Relaxed structures: P63mc CdBr2(0001) [4H polytype] on P63/mmc MoTe2(0001)

7 cells of CdBr2(0001) on 9 of MoTe2(0001), with [41-50] along [11-20]; the film is strained by +0.8% and +0.8% in the plane and −0.3% along its normal. The learned potential PET-MAD placed the film on the substrate, for up to three pairs of terminations. DFT then relaxed up to 6 Å on each side of the interface, with the rest of the substrate held and the rest of the film rigid, and the same atoms of each slab alone.

The interface (56 Br, 28 Cd, 36 Mo and 72 Te atoms), relaxed in r2SCAN+rVV10:
192
Lattice="10.6375 0 0 -5.3187 9.2123 0 0 0 64" pbc="T T F"
Te 1.768 1.024 6.873
Te 5.314 1.024 6.873
Te 8.86 1.024 6.873
Te -0.005 4.094 6.873
Te 3.541 4.094 6.873
Te 7.087 4.094 6.873
Te -1.778 7.165 6.873
Te 1.768 7.165 6.873
Te 5.314 7.165 6.873
Mo -0.007 2.048 8.662
Mo 3.539 2.048 8.662
Mo 7.085 2.048 8.662
Mo -1.78 5.119 8.662
Mo 1.766 5.119 8.662
Mo 5.312 5.119 8.662
Mo -3.553 8.19 8.662
Mo -0.007 8.19 8.662
Mo 3.539 8.19 8.662
Te 1.767 1.024 10.456
Te 5.313 1.024 10.456
Te 8.859 1.024 10.456
Te -0.006 4.094 10.456
Te 3.54 4.094 10.456
Te 7.086 4.094 10.456
Te -1.779 7.165 10.456
Te 1.767 7.165 10.456
Te 5.313 7.165 10.456
Te 0 2.047 13.934
Te 3.546 2.047 13.934
Te 7.092 2.047 13.934
Te -1.773 5.118 13.934
Te 1.773 5.118 13.934
Te 5.319 5.118 13.934
Te -3.546 8.189 13.934
Te 0 8.189 13.934
Te 3.546 8.189 13.934
Mo 1.773 1.024 15.729
Mo 5.319 1.024 15.729
Mo 8.865 1.024 15.729
Mo 0 4.094 15.729
Mo 3.546 4.094 15.729
Mo 7.092 4.094 15.729
Mo -1.773 7.165 15.729
Mo 1.773 7.165 15.729
Mo 5.319 7.165 15.729
Te 0 2.047 17.525
Te 3.546 2.047 17.525
Te 7.092 2.047 17.525
Te -1.773 5.118 17.525
Te 1.773 5.118 17.525
Te 5.319 5.118 17.525
Te -3.546 8.189 17.525
Te 0 8.189 17.525
Te 3.546 8.189 17.525
Te 1.773 1.024 21.054
Te 5.319 1.024 21.054
Te 8.865 1.024 21.054
Te 0 4.094 21.054
Te 3.546 4.094 21.054
Te 7.092 4.094 21.054
Te -1.773 7.165 21.054
Te 1.773 7.165 21.054
Te 5.319 7.165 21.054
Mo 0 2.047 22.849
Mo 3.546 2.047 22.849
Mo 7.092 2.047 22.849
Mo -1.773 5.118 22.849
Mo 1.773 5.118 22.849
Mo 5.319 5.118 22.849
Mo -3.546 8.189 22.849
Mo 0 8.189 22.849
Mo 3.546 8.189 22.849
Te 1.773 1.024 24.645
Te 5.319 1.024 24.645
Te 8.865 1.024 24.645
Te 0 4.094 24.645
Te 3.546 4.094 24.645
Te 7.092 4.094 24.645
Te -1.773 7.165 24.645
Te 1.773 7.165 24.645
Te 5.319 7.165 24.645
Te 0.018 2.045 28.115
Te 3.563 2.038 28.117
Te 7.1 2.043 28.117
Te -1.763 5.104 28.117
Te 1.781 5.114 28.118
Te 5.321 5.105 28.111
Te -3.528 8.177 28.108
Te 0.014 8.183 28.117
Te 3.553 8.192 28.11
Mo 1.792 1.012 29.903
Mo 5.334 1.015 29.915
Mo 8.88 1.029 29.906
Mo 0.013 4.089 29.914
Mo 3.549 4.084 29.911
Mo 7.095 4.087 29.91
Mo -1.755 7.15 29.905
Mo 1.786 7.163 29.909
Mo 5.327 7.158 29.893
Te 0.027 2.038 31.696
Te 3.559 2.033 31.704
Te 7.106 2.045 31.706
Te -1.77 5.104 31.702
Te 1.782 5.12 31.706
Te 5.314 5.118 31.688
Te -3.534 8.168 31.677
Te 0.013 8.177 31.705
Te 3.566 8.196 31.683
Br 5.535 0.85 35.305
Br 9.32 2.153 35.313
Br 2.503 3.475 35.301
Br 6.328 4.795 35.328
Br -0.534 6.123 35.3
Br 3.263 7.405 35.337
Br -3.588 8.761 35.35
Cd 0.221 3.919 36.839
Cd 3.262 1.294 36.863
Cd 7.062 2.597 36.859
Cd 4.023 5.225 36.866
Cd -2.808 6.55 36.874
Cd 0.978 7.864 36.856
Cd 4.774 9.185 36.886
Br 7.812 0.406 38.413
Br 0.979 1.741 38.411
Br 4.782 3.039 38.408
Br -2.045 4.354 38.407
Br 1.734 5.664 38.406
Br 5.542 6.983 38.416
Br -1.291 8.307 38.41
Br 5.545 0.845 41.54
Br 9.344 2.161 41.54
Br 2.505 3.477 41.54
Br 6.305 4.793 41.54
Br -0.534 6.109 41.54
Br 3.265 7.425 41.54
Br -3.573 8.741 41.54
Cd 7.823 0.407 43.094
Cd 0.984 1.723 43.094
Cd 4.783 3.039 43.094
Cd -2.055 4.355 43.094
Cd 1.744 5.671 43.094
Cd 5.543 6.987 43.094
Cd -1.295 8.303 43.094
Br 3.263 1.284 44.653
Br 7.062 2.6 44.653
Br 0.223 3.916 44.653
Br 4.022 5.232 44.653
Br -2.816 6.548 44.653
Br 0.983 7.864 44.653
Br 4.782 9.181 44.653
Br 5.534 0.846 47.826
Br 9.333 2.162 47.826
Br 2.495 3.478 47.826
Br 6.294 4.794 47.826
Br -0.544 6.11 47.826
Br 3.255 7.426 47.826
Br -3.584 8.742 47.826
Cd 3.256 1.284 49.386
Cd 7.055 2.6 49.386
Cd 0.217 3.916 49.386
Cd 4.016 5.232 49.386
Cd -2.823 6.548 49.386
Cd 0.976 7.864 49.386
Cd 4.776 9.18 49.386
Br 7.814 0.406 50.943
Br 0.976 1.722 50.943
Br 4.775 3.038 50.943
Br -2.063 4.354 50.943
Br 1.736 5.67 50.943
Br 5.535 6.986 50.943
Br -1.304 8.302 50.943
Br 5.54 0.846 54.081
Br 9.339 2.162 54.081
Br 2.5 3.478 54.081
Br 6.299 4.794 54.081
Br -0.539 6.11 54.081
Br 3.26 7.426 54.081
Br -3.578 8.742 54.081
Cd 7.818 0.407 55.627
Cd 0.98 1.723 55.627
Cd 4.779 3.039 55.627
Cd -2.059 4.355 55.627
Cd 1.74 5.671 55.627
Cd 5.539 6.987 55.627
Cd -1.299 8.303 55.627
Br 3.258 1.284 57.172
Br 7.057 2.6 57.172
Br 0.219 3.916 57.172
Br 4.018 5.232 57.172
Br -2.821 6.548 57.172
Br 0.979 7.864 57.172
Br 4.778 9.18 57.172

The strained slab of P63mc CdBr2(0001) [4H polytype] alone (56 Br and 28 Cd atoms), relaxed in r2SCAN+rVV10:
84
Lattice="10.6375 0 0 -5.3187 9.2123 0 0 0 35.84" pbc="T T F"
Br 5.55 0.839 6.983
Br 9.352 2.153 6.983
Br 2.511 3.47 6.984
Br 6.309 4.787 6.982
Br -0.528 6.101 6.981
Br 3.27 7.418 6.983
Br -3.566 8.735 6.984
Cd 3.273 1.28 8.538
Cd 7.073 2.595 8.529
Cd 0.234 3.911 8.534
Cd 4.031 5.227 8.533
Cd -2.806 6.543 8.532
Cd 0.992 7.859 8.533
Cd 4.793 9.173 8.534
Br 7.832 0.401 10.076
Br 0.991 1.718 10.079
Br 4.793 3.031 10.078
Br -2.046 4.349 10.077
Br 1.752 5.665 10.079
Br 5.554 6.978 10.08
Br -1.287 8.296 10.079
Br 5.551 0.842 13.226
Br 9.35 2.158 13.226
Br 2.511 3.474 13.226
Br 6.311 4.79 13.226
Br -0.528 6.106 13.226
Br 3.271 7.423 13.226
Br -3.567 8.739 13.226
Cd 7.829 0.404 14.78
Cd 0.99 1.72 14.78
Cd 4.789 3.036 14.78
Cd -2.049 4.352 14.78
Cd 1.75 5.668 14.78
Cd 5.549 6.984 14.78
Cd -1.289 8.3 14.78
Br 3.269 1.282 16.339
Br 7.068 2.598 16.339
Br 0.229 3.914 16.339
Br 4.029 5.23 16.339
Br -2.81 6.546 16.339
Br 0.989 7.862 16.339
Br 4.788 9.178 16.339
Br 5.54 0.843 19.512
Br 9.339 2.159 19.512
Br 2.501 3.475 19.512
Br 6.3 4.792 19.512
Br -0.538 6.108 19.512
Br 3.261 7.424 19.512
Br -3.578 8.74 19.512
Cd 3.262 1.281 21.072
Cd 7.061 2.597 21.072
Cd 0.223 3.913 21.072
Cd 4.022 5.229 21.072
Cd -2.817 6.545 21.072
Cd 0.983 7.861 21.072
Cd 4.782 9.177 21.072
Br 7.82 0.403 22.629
Br 0.982 1.719 22.629
Br 4.781 3.035 22.629
Br -2.057 4.351 22.629
Br 1.742 5.668 22.629
Br 5.541 6.984 22.629
Br -1.298 8.3 22.629
Br 5.546 0.843 25.768
Br 9.345 2.159 25.768
Br 2.506 3.475 25.768
Br 6.305 4.791 25.768
Br -0.533 6.107 25.768
Br 3.266 7.423 25.768
Br -3.572 8.739 25.768
Cd 7.825 0.404 27.314
Cd 0.986 1.72 27.314
Cd 4.785 3.036 27.314
Cd -2.053 4.353 27.314
Cd 1.746 5.668 27.314
Cd 5.545 6.985 27.314
Cd -1.293 8.301 27.314
Br 3.264 1.281 28.858
Br 7.063 2.597 28.858
Br 0.225 3.913 28.858
Br 4.024 5.229 28.858
Br -2.814 6.545 28.858
Br 0.985 7.861 28.858
Br 4.784 9.177 28.858
